Relaxed crystal structures

AgCu6O8 (Fm-3m), relaxed in r2SCAN:
{"group": "Fm-3m", "cell": {"a": 9.132}, "sites": [["Cu", "24d", 0, 0.25, 0.25], ["Ag", "4a", 0, 0, 0], ["O", "32f", 0.1448, 0.1448, 0.1448]]}

NaCu6O8 (Fm-3m), relaxed in r2SCAN:
{"group": "Fm-3m", "cell": {"a": 9.027}, "sites": [["Cu", "24d", 0, 0.25, 0.25], ["Na", "4a", 0, 0, 0], ["O", "32f", 0.145, 0.145, 0.145]]}

KCu6O8 (I4/mmm), relaxed in r2SCAN:
{"group": "I4/mmm", "cell": {"a": 7.61, "c": 7.704}, "sites": [["K", "2a", 0, 0, 0], ["Cu", "4d", 0, 0.5, 0.25], ["Cu", "8f", 0.25, 0.25, 0.25], ["O", "16n", 0, 0.2652, 0.2409]]}

KCu6O8 (P42/nmc), relaxed in r2SCAN:
{"group": "P4_2/nmc", "origin": 2, "cell": {"a": 7.158, "c": 10.551}, "sites": [["K", "2a", 0.75, 0.25, 0.75], ["Cu", "4d", 0.25, 0.25, 0.075], ["Cu", "8e", 0, 0, 0], ["O", "8g", 0.25, 0.0003, 0.5608], ["O", "8g", 0.25, -0.0003, 0.0663]]}

CsCu6O8 (P42/nmc), relaxed in r2SCAN:
{"group": "P4_2/nmc", "origin": 2, "cell": {"a": 7.112, "c": 12.6}, "sites": [["Cs", "2a", 0.75, 0.25, 0.75], ["Cu", "4d", 0.25, 0.25, 0.0648], ["Cu", "8e", 0, 0, 0], ["O", "8g", 0.25, -0.0013, 0.5536], ["O", "8g", 0.25, -0.002, 0.0571]]}

NaCu6O8 (Fm-3m), relaxed in r2SCAN+U:
{"group": "Fm-3m", "cell": {"a": 9.052}, "sites": [["Na", "4a", 0, 0, 0], ["Cu", "24d", 0, 0.25, 0.25], ["O", "32f", 0.1446, 0.1446, 0.1446]]}

CsCu6O8 (C2/m), relaxed in r2SCAN:
{"group": "C2/m", "cell": {"a": 10.613, "b": 10.7, "c": 7.123, "beta": 134.15}, "sites": [["Cs", "2a", 0, 0, 0], ["Cu", "4f", 0.25, 0.25, 0.5], ["Cu", "2c", 0, 0, 0.5], ["Cu", "2d", 0, 0.5, 0.5], ["Cu", "4h", 0, 0.251, 0.5], ["O", "8j", 0.354, 0.1299, 0.4341], ["O", "8j", 0.1351, 0.1334, 0.5367]]}

LiCu6O8 (Fm-3m), relaxed in r2SCAN:
{"group": "Fm-3m", "cell": {"a": 8.937}, "sites": [["Cu", "24d", 0, 0.25, 0.25], ["Li", "4a", 0, 0, 0], ["O", "32f", 0.1423, 0.1423, 0.1423]]}

LiCu6O8F (R3m), relaxed in r2SCAN:
{"group": "R3m", "cell": {"a": 6.242, "c": 15.521}, "sites": [["Li", "3a", 0, 0, 0], ["Cu", "9b", 0.4963, 0.5037, 0.0036], ["Cu", "9b", 0.5002, 0.4998, 0.5], ["O", "3a", 0, 0, 0.1424], ["O", "3a", 0, 0, 0.8572], ["O", "9b", 0.8114, 0.1886, 0.0486], ["O", "9b", 0.1885, 0.8115, 0.9513], ["F", "3a", 0, 0, 0.4413]]}

LiCu6O8 (P-1), relaxed in r2SCAN:
{"group": "P-1", "cell": {"a": 5.558, "b": 5.918, "c": 5.007, "alpha": 84.65, "beta": 97.27, "gamma": 105.88}, "sites": [["Li", "1a", 0, 0, 0], ["Cu", "1c", 0, 0.5, 0], ["Cu", "1d", 0.5, 0, 0], ["Cu", "2i", 0.2491, 0.2539, 0.5018], ["Cu", "2i", 0.2565, 0.7581, 0.501], ["O", "2i", 0.9594, 0.2322, 0.2501], ["O", "2i", 0.9738, 0.7115, 0.2558], ["O", "2i", 0.4572, 0.1911, 0.2618], ["O", "2i", 0.4633, 0.7375, 0.2517]]}

LiCu6O8 (Pc), relaxed in r2SCAN:
{"group": "Pn", "cell": {"a": 8.918, "b": 7.073, "c": 5.059, "beta": 95.89}, "sites": [["Li", "2a", 0, 0.8796, 0], ["Cu", "2a", 0.2472, 0.1113, -0.0006], ["Cu", "2a", 0.2286, 0.5981, -0.0045], ["Cu", "2a", 0.7624, 0.1543, 0.0006], ["Cu", "2a", 0.7509, 0.6405, 0], ["Cu", "2a", 0.502, 0.8741, 0.0024], ["Cu", "2a", 0.4942, 0.3786, -0.0046], ["O", "2a", 0.8737, 0.9968, 0.2549], ["O", "2a", 0.8555, 0.4894, 0.2536], ["O", "2a", 0.1372, 0.2021, 0.2704], ["O", "2a", 0.1254, 0.7096, 0.2517], ["O", "2a", 0.3727, 0.9586, 0.24], ["O", "2a", 0.3519, 0.4536, 0.2298], ["O", "2a", 0.6254, 0.2462, 0.2463], ["O", "2a", 0.6319, 0.7414, 0.2436]]}

AgCu6O8 (Pmn21), relaxed in r2SCAN:
{"group": "Pmn2_1", "cell": {"a": 5.126, "b": 8.114, "c": 8.485}, "sites": [["Ag", "2a", 0, 0.1203, 0], ["Cu", "2a", 0, 0.1349, 0.4904], ["Cu", "2a", 0, 0.3527, 0.2367], ["Cu", "2a", 0, 0.4158, 0.7621], ["Cu", "2a", 0, 0.6137, 0.5003], ["Cu", "2a", 0, 0.8232, 0.2323], ["Cu", "2a", 0, 0.9051, 0.7522], ["O", "4b", 0.2368, 0.2222, 0.3503], ["O", "4b", 0.2388, 0.0457, 0.6319], ["O", "4b", 0.2412, 0.522, 0.6378], ["O", "4b", 0.2452, 0.7098, 0.3651]]}

NaCu6O8 (Pmn21), relaxed in r2SCAN:
{"group": "Pmn2_1", "cell": {"a": 5.153, "b": 9.505, "c": 6.846}, "sites": [["Na", "2a", 0, 0.1249, 0], ["Cu", "2a", 0, 0.1301, 0.4823], ["Cu", "2a", 0, 0.365, 0.2391], ["Cu", "2a", 0, 0.4009, 0.7546], ["Cu", "2a", 0, 0.6179, 0.4944], ["Cu", "2a", 0, 0.8383, 0.2209], ["Cu", "2a", 0, 0.8958, 0.7397], ["O", "4b", 0.2347, 0.2241, 0.3313], ["O", "4b", 0.2363, 0.0371, 0.6352], ["O", "4b", 0.2385, 0.5179, 0.6328], ["O", "4b", 0.2408, 0.7161, 0.3539]]}

AgCu6O8 (Pmn21), relaxed in r2SCAN:
{"group": "Pmn2_1", "cell": {"a": 5.133, "b": 8.684, "c": 7.927}, "sites": [["Ag", "2a", 0, 0.124, 0], ["Cu", "2a", 0, 0.1283, 0.4962], ["Cu", "2a", 0, 0.3531, 0.2446], ["Cu", "2a", 0, 0.4142, 0.7634], ["Cu", "2a", 0, 0.6196, 0.5033], ["Cu", "2a", 0, 0.8331, 0.2329], ["Cu", "2a", 0, 0.8976, 0.7585], ["O", "4b", 0.2369, 0.2236, 0.3589], ["O", "4b", 0.2388, 0.0345, 0.6377], ["O", "4b", 0.2414, 0.527, 0.6417], ["O", "4b", 0.2444, 0.7123, 0.3628]]}

AgCu6O8 (Pmn21), relaxed in r2SCAN:
{"group": "Pmn2_1", "cell": {"a": 5.126, "b": 7.205, "c": 9.058}, "sites": [["Ag", "2a", 0, 0.1518, 0], ["Cu", "2a", 0, 0.1272, 0.4756], ["Cu", "2a", 0, 0.3802, 0.7209], ["Cu", "2a", 0, 0.4034, 0.2678], ["Cu", "2a", 0, 0.5994, 0.9833], ["Cu", "2a", 0, 0.856, 0.75], ["Cu", "2a", 0, 0.867, 0.2311], ["O", "4b", 0.2389, 0.4656, 0.8593], ["O", "4b", 0.2443, 0.2793, 0.1559], ["O", "4b", 0.2483, 0.9968, 0.353], ["O", "4b", 0.2498, 0.7404, 0.1018]]}
